Relaxed structures from a DFT study of SiSiSi adsorbed on Ru(0001)

They can include metastable forms and reference structures, such as a clean host or a free molecule. Learned potentials proposed many of the starting structures, and made any amorphous part.

A slab (Ru64Si3), relaxed in rev-vdW-DF2 with the first 32 atoms held:
67
Lattice="10.8425 0 0 -5.4212 9.3898 0 0 0 22.5" pbc="T T F"
Ru 0 1.565 6
Ru 2.711 1.565 6
Ru 5.421 1.565 6
Ru 8.132 1.565 6
Ru -1.355 3.912 6
Ru 1.355 3.912 6
Ru 4.066 3.912 6
Ru 6.777 3.912 6
Ru -2.711 6.26 6
Ru 0 6.26 6
Ru 2.711 6.26 6
Ru 5.421 6.26 6
Ru -4.066 8.607 6
Ru -1.355 8.607 6
Ru 1.355 8.607 6
Ru 4.066 8.607 6
Ru 1.355 0.783 8.138
Ru 4.066 0.783 8.138
Ru 6.777 0.783 8.138
Ru 9.487 0.783 8.138
Ru 0 3.13 8.138
Ru 2.711 3.13 8.138
Ru 5.421 3.13 8.138
Ru 8.132 3.13 8.138
Ru -1.355 5.477 8.138
Ru 1.355 5.477 8.138
Ru 4.066 5.477 8.138
Ru 6.777 5.477 8.138
Ru -2.711 7.825 8.138
Ru 0 7.825 8.138
Ru 2.711 7.825 8.138
Ru 5.421 7.825 8.138
Ru 4.082 8.609 10.242
Ru 0.004 1.572 10.261
Ru 2.717 1.557 10.284
Ru 5.42 1.562 10.255
Ru 8.141 1.562 10.266
Ru -1.348 3.903 10.272
Ru 1.375 3.905 10.273
Ru 4.059 3.915 10.278
Ru 6.785 3.902 10.27
Ru 2.715 6.243 10.265
Ru -2.701 6.255 10.273
Ru 0.012 6.261 10.271
Ru 5.422 6.261 10.273
Ru -4.055 8.603 10.277
Ru -1.349 8.611 10.261
Ru 1.356 8.597 10.259
Ru 1.346 0.78 12.329
Ru 4.071 0.796 12.334
Ru 0.021 3.138 12.332
Ru 2.719 3.096 12.338
Ru 5.408 3.134 12.329
Ru -1.358 5.467 12.344
Ru 6.778 5.47 12.336
Ru -2.702 7.815 12.327
Ru 5.447 7.833 12.334
Ru 2.748 7.857 12.347
Ru 9.571 0.732 12.381
Ru 6.726 0.77 12.362
Ru 8.124 3.202 12.401
Ru 1.273 5.43 12.389
Ru 4.141 5.453 12.394
Ru -0.044 7.81 12.399
Si 8.156 1.531 14.135
Si 2.682 6.259 14.14
Si 1.36 8.562 14.25

A slab (Ru64Si3), relaxed in rev-vdW-DF2 with the first 32 atoms held:
67
Lattice="10.8425 0 0 -5.4212 9.3898 0 0 0 22.5" pbc="T T F"
Ru 0 1.565 6
Ru 2.711 1.565 6
Ru 5.421 1.565 6
Ru 8.132 1.565 6
Ru -1.355 3.912 6
Ru 1.355 3.912 6
Ru 4.066 3.912 6
Ru 6.777 3.912 6
Ru -2.711 6.26 6
Ru 0 6.26 6
Ru 2.711 6.26 6
Ru 5.421 6.26 6
Ru -4.066 8.607 6
Ru -1.355 8.607 6
Ru 1.355 8.607 6
Ru 4.066 8.607 6
Ru 1.355 0.783 8.138
Ru 4.066 0.783 8.138
Ru 6.777 0.783 8.138
Ru 9.487 0.783 8.138
Ru 0 3.13 8.138
Ru 2.711 3.13 8.138
Ru 5.421 3.13 8.138
Ru 8.132 3.13 8.138
Ru -1.355 5.477 8.138
Ru 1.355 5.477 8.138
Ru 4.066 5.477 8.138
Ru 6.777 5.477 8.138
Ru -2.711 7.825 8.138
Ru 0 7.825 8.138
Ru 2.711 7.825 8.138
Ru 5.421 7.825 8.138
Ru 0.003 1.571 10.239
Ru 8.128 1.571 10.247
Ru 2.729 1.573 10.254
Ru 5.424 1.563 10.256
Ru -1.347 3.903 10.27
Ru 1.36 3.902 10.273
Ru 4.076 3.905 10.284
Ru 6.783 3.909 10.279
Ru -2.703 6.253 10.252
Ru 0.006 6.255 10.273
Ru 2.723 6.259 10.27
Ru 5.422 6.252 10.258
Ru -4.06 8.597 10.26
Ru -1.349 8.604 10.274
Ru 1.369 8.608 10.274
Ru 4.076 8.596 10.266
Ru 6.77 0.79 12.323
Ru 9.461 0.824 12.338
Ru 5.428 3.129 12.335
Ru 8.122 3.127 12.332
Ru 2.728 3.16 12.337
Ru -1.343 5.477 12.326
Ru 1.358 5.48 12.337
Ru 4.069 5.455 12.329
Ru 6.778 5.484 12.328
Ru 0.02 7.811 12.336
Ru 1.394 0.773 12.351
Ru 4.08 0.808 12.392
Ru 0.003 3.169 12.41
Ru -2.717 7.795 12.399
Ru 2.648 7.8 12.398
Ru 5.484 7.765 12.391
Si 4.086 8.624 14.145
Si 0.025 1.519 14.209
Si -2.708 9.376 14.214
